Relaxed surfaces of GeLi2Mn2O5 (Imm2)

Miller indices refer to the conventional cell with roughly a = 16.3 Å, b = 3.1 Å, c = 4.6 Å. A slab's termination, or an adsorbate's site, needn't be the most stable one. Unless it was free, the lattice is the bulk crystal's, which may come from another functional.

A (011) slab (6 Ge, 12 Li, 12 Mn and 30 O atoms, net moment 0.2 μB), relaxed in r2SCAN with the first 20 atoms held:
60
Lattice="5.4662 0 0 -2.7331 8.1637 0 0 0 27.8448" pbc="T T F"
O 3.363 0 12.25
O 0.401 1.438 12.423
O 3.133 3.164 12.442
O 0.4 5 12.442
O 3.134 6.726 12.423
Ge 5.068 0 12.957
Li 2.231 1.66 13.04
Mn -0.464 3.303 13.014
Mn 2.27 4.861 13.014
Li -0.502 6.504 13.04
O 5.045 0 14.805
O 2.083 1.438 14.978
O -0.65 3.164 14.997
O 2.083 5 14.997
O -0.65 6.726 14.978
Ge 1.284 0 15.512
Li 3.913 1.66 15.595
Mn 1.219 3.303 15.569
Mn -1.514 4.861 15.569
Li 1.18 6.504 15.595
O 2.381 1.483 7.537
O -0.31 3.445 7.528
O 2.399 4.702 7.532
O -0.347 6.672 7.544
O 2.605 8.155 7.624
Li 4.305 1.603 7.732
Li 1.57 6.547 7.741
Mn 1.381 3.121 7.911
Mn -1.359 5.054 7.913
Ge -1.193 8.161 7.94
O 1.344 3.166 9.793
O -1.389 4.999 9.792
O 4.162 1.476 9.949
O -1.054 8.163 9.863
O 1.427 6.684 9.953
Ge 3.381 0 10.39
Li 0.537 1.575 10.443
Mn 3.273 3.258 10.411
Mn 0.538 4.904 10.41
Li -2.197 6.588 10.444
O -1.465 8.163 17.344
O 3.784 1.453 17.527
O 1.056 6.714 17.525
O 1.057 3.166 17.624
O -1.661 4.992 17.63
Ge 2.982 0 18.052
Mn 2.944 3.279 18.12
Mn 0.227 4.889 18.132
Li 0.154 1.579 18.154
Li 2.895 6.584 18.152
O 0.117 8.161 19.814
O 0.006 1.404 20.166
O 2.788 3.18 20.228
O 0.071 4.97 20.233
O 2.746 6.767 20.166
Li 1.871 1.564 20.427
Li -0.854 6.59 20.432
Mn -0.748 3.218 20.482
Mn 2.012 4.95 20.466
Ge 4.58 0.002 20.981

A (010) slab (14 Ge, 28 Li, 28 Mn and 70 O atoms), relaxed in r2SCAN:
140
Lattice="9.131 0 0 0 16.3275 0 0 0 23.4879" pbc="T T F"
Ge 2.604 8.164 6.935
Ge 7.17 8.164 6.935
O 1.491 3.324 7.171
O 6.057 3.324 7.171
O 1.491 13.003 7.171
O 6.056 13.003 7.171
Li 2.218 1.586 7.268
Li 6.783 1.586 7.268
O 1.478 6.729 7.298
O 6.043 6.729 7.298
O 1.478 9.598 7.298
O 6.043 9.598 7.298
Li 2.218 14.742 7.268
Li 6.783 14.741 7.268
O 1.251 0 7.418
O 5.817 0 7.418
Mn 2.048 4.992 7.42
Mn 6.613 4.991 7.42
Mn 2.048 11.336 7.42
Mn 6.613 11.336 7.42
O 3.516 4.966 8.509
O 8.082 4.966 8.509
O 3.516 11.362 8.509
O 8.082 11.362 8.509
Ge 0.041 0 8.62
Ge 4.606 0 8.62
O 3.623 1.463 8.63
O 8.188 1.463 8.63
Mn 0.073 3.254 8.577
Mn 4.639 3.254 8.577
Mn 0.073 13.073 8.577
Mn 4.639 13.073 8.577
O 3.623 14.864 8.63
O 8.189 14.864 8.63
Li 0.068 6.669 8.659
Li 4.634 6.669 8.66
Li 0.068 9.658 8.66
Li 4.633 9.658 8.659
O 3.387 8.164 8.859
O 7.953 8.164 8.859
Li 2.354 1.642 10.177
Li 6.919 1.642 10.177
O 1.271 3.236 10.183
O 5.836 3.236 10.184
Mn 2.319 4.926 10.188
Mn 6.885 4.926 10.188
O 1.28 6.714 10.248
O 5.845 6.714 10.248
Ge 2.264 8.164 10.215
Ge 6.83 8.164 10.215
O 1.28 9.614 10.248
O 5.845 9.614 10.248
Mn 2.319 11.401 10.188
Mn 6.885 11.401 10.188
O 1.271 13.091 10.184
O 5.836 13.091 10.183
Li 2.354 14.685 10.177
Li 6.919 14.685 10.177
O 0.966 0 10.253
O 5.531 0 10.253
Ge 4.497 0 11.728
Ge 9.063 0 11.728
O 3.533 1.452 11.729
O 8.098 1.452 11.729
Mn 0.052 3.259 11.74
Mn 4.617 3.259 11.74
O 3.278 8.164 11.744
O 7.844 8.164 11.744
Mn 0.052 13.069 11.74
Mn 4.617 13.069 11.74
O 3.533 14.875 11.729
O 8.098 14.875 11.729
O 3.533 4.959 11.76
O 8.099 4.959 11.76
Li 0.07 6.544 11.772
Li 4.635 6.544 11.772
Li 0.07 9.783 11.772
Li 4.635 9.783 11.772
O 3.533 11.368 11.76
O 8.099 11.369 11.76
O 0.991 0 13.184
O 5.556 0 13.184
Li 2.388 1.645 13.297
Li 6.954 1.645 13.297
O 1.314 3.236 13.297
O 5.879 3.236 13.297
Mn 2.359 4.909 13.334
Mn 6.924 4.909 13.334
O 1.327 6.71 13.266
O 5.892 6.71 13.266
Ge 2.304 8.164 13.305
Ge 6.869 8.164 13.305
O 1.327 9.617 13.266
O 5.892 9.617 13.266
Mn 2.359 11.418 13.334
Mn 6.924 11.418 13.334
O 1.314 13.092 13.297
O 5.879 13.092 13.297
Li 2.388 14.683 13.297
Li 6.953 14.683 13.297
O 3.455 8.164 14.635
O 8.02 8.164 14.635
Ge 0.093 0 14.831
Ge 4.659 0 14.831
O 3.675 1.46 14.827
O 8.241 1.46 14.827
O 3.675 14.867 14.827
O 8.241 14.867 14.827
Mn 0.166 3.223 14.918
Mn 4.732 3.223 14.918
Li 0.144 6.656 14.865
Li 4.71 6.656 14.865
Li 0.144 9.671 14.865
Li 4.71 9.671 14.865
Mn 0.167 13.105 14.918
Mn 4.732 13.104 14.918
O 3.621 4.961 14.983
O 8.186 4.961 14.983
O 3.621 11.366 14.983
O 8.186 11.366 14.983
O 1.314 0 16.023
O 5.88 0 16.023
Mn 2.2 5.006 16.113
Mn 6.765 5.006 16.114
Mn 2.2 11.322 16.114
Mn 6.765 11.322 16.113
Li 2.296 1.583 16.204
Li 6.862 1.583 16.204
O 1.569 6.729 16.219
O 6.135 6.729 16.219
O 1.569 9.599 16.219
O 6.134 9.599 16.219
Li 2.296 14.744 16.204
Li 6.862 14.744 16.204
O 1.617 3.331 16.32
O 6.183 3.331 16.32
O 1.617 12.997 16.32
O 6.183 12.997 16.32
Ge 2.688 8.164 16.575
Ge 7.254 8.164 16.575

A (100) slab (4 Ge, 8 Li, 8 Mn and 20 O atoms), relaxed in r2SCAN with the first 16 atoms held:
40
Lattice="5.4662 0 0 2.1011 5.1099 0 0 0 29.104" pbc="T T F"
O 0.819 0.538 11.964
O 4.602 3.093 11.964
Mn 6.472 2.521 12.103
Mn 4.789 5.076 12.103
Mn 3.739 2.521 13.661
Mn 7.522 5.076 13.661
O 3.552 0.538 13.8
O 1.869 3.093 13.8
Li 6.433 2.495 15.304
Li 4.75 5.05 15.304
O 0.819 0.558 15.526
O 4.603 3.112 15.526
Ge 0.02 0.023 16.964
O 3.781 0.731 16.964
Ge 3.804 2.578 16.964
O 2.099 3.286 16.964
Li 3.69 2.495 7.301
Li 7.474 5.05 7.301
O 3.702 0.668 7.397
O 2.019 3.223 7.397
Ge 2.833 0.081 8.747
O 1.12 0.782 8.686
Ge 1.151 2.636 8.747
O 4.903 3.337 8.686
O 3.552 0.557 10.251
O 1.869 3.111 10.251
Li 3.697 2.492 10.48
Li 7.48 5.047 10.481
O 0.82 0.557 18.402
O 4.603 3.112 18.402
Li 6.435 2.496 18.598
Li 4.753 5.051 18.598
O 3.573 0.545 20.1
O 1.89 3.1 20.1
Mn 3.747 2.511 20.292
Mn 7.531 5.066 20.292
Mn 6.406 2.476 21.709
Mn 4.723 5.03 21.709
O 0.856 0.571 21.93
O 4.64 3.126 21.93

A (110) slab (8 Ge, 16 Li, 16 Mn and 40 O atoms), relaxed in r2SCAN with the first 28 atoms held:
80
Lattice="8.6091 0 0 2.4024 8.8093 0 0 0 26.0219" pbc="T T F"
Mn 4.957 1.091 11.063
Mn 6.158 5.496 11.063
O 7.653 4.003 11.4
O 8.854 8.407 11.4
Ge 8.069 0.153 11.66
Ge 9.27 4.558 11.66
O 1.77 3.259 11.93
O 2.972 7.664 11.93
Mn 3.814 3.787 12.28
Mn 5.015 8.192 12.28
O 5.149 2.349 12.601
O 6.35 6.754 12.601
Li 6.861 3.004 12.869
Li 8.062 7.409 12.869
O 8.076 1.242 13.153
O 9.277 5.647 13.153
Li 1.4 2.146 13.48
Li 2.601 6.55 13.48
O 2.539 0.713 13.766
O 3.741 5.118 13.766
Mn 4.423 1.273 14.07
Mn 5.624 5.678 14.07
O 7.118 4.185 14.407
O 8.32 8.59 14.407
Ge 7.534 0.336 14.667
Ge 8.736 4.74 14.667
O 1.236 3.441 14.936
O 2.437 7.846 14.936
O 0.598 1.234 7.442
O 1.801 5.638 7.442
Li 2.305 1.814 7.497
Li 3.506 6.219 7.498
O 3.792 0.62 7.778
O 4.994 5.024 7.778
Mn 5.466 0.725 8.303
Mn 6.668 5.13 8.303
O 8.174 4.074 8.524
O 9.376 8.478 8.525
Ge 0.064 0.159 8.604
Ge 1.265 4.563 8.604
O 2.336 3.192 8.922
O 3.538 7.597 8.922
Mn 4.296 3.719 9.122
Mn 5.497 8.123 9.122
O 5.633 2.16 9.415
O 6.834 6.565 9.415
Li 7.526 2.758 9.814
Li 8.727 7.163 9.814
O 8.621 1.12 10.262
O 9.822 5.524 10.262
Li 1.896 1.991 10.429
Li 3.097 6.395 10.429
O 3.114 0.509 10.735
O 4.315 4.914 10.735
Mn 3.22 4.017 15.308
Mn 4.421 8.421 15.308
O 4.52 2.572 15.597
O 5.721 6.977 15.597
Li 6.365 3.177 15.868
Li 7.567 7.581 15.867
O 7.545 1.497 16.009
O 8.746 5.902 16.009
Li 0.669 2.37 16.513
Li 1.87 6.774 16.514
O 1.992 0.898 16.95
O 3.193 5.303 16.95
Mn 3.983 1.478 17.16
Mn 5.184 5.884 17.161
O 5.382 0.015 17.416
O 6.583 4.421 17.416
Ge 6.961 0.865 17.828
Ge 8.163 5.269 17.828
O 9.35 3.862 17.857
O 10.551 8.267 17.857
Mn 2.577 3.975 18.024
Mn 3.778 8.38 18.024
O 3.962 2.973 18.548
O 5.164 7.38 18.548
Li 5.782 3.274 18.639
Li 6.985 7.676 18.639
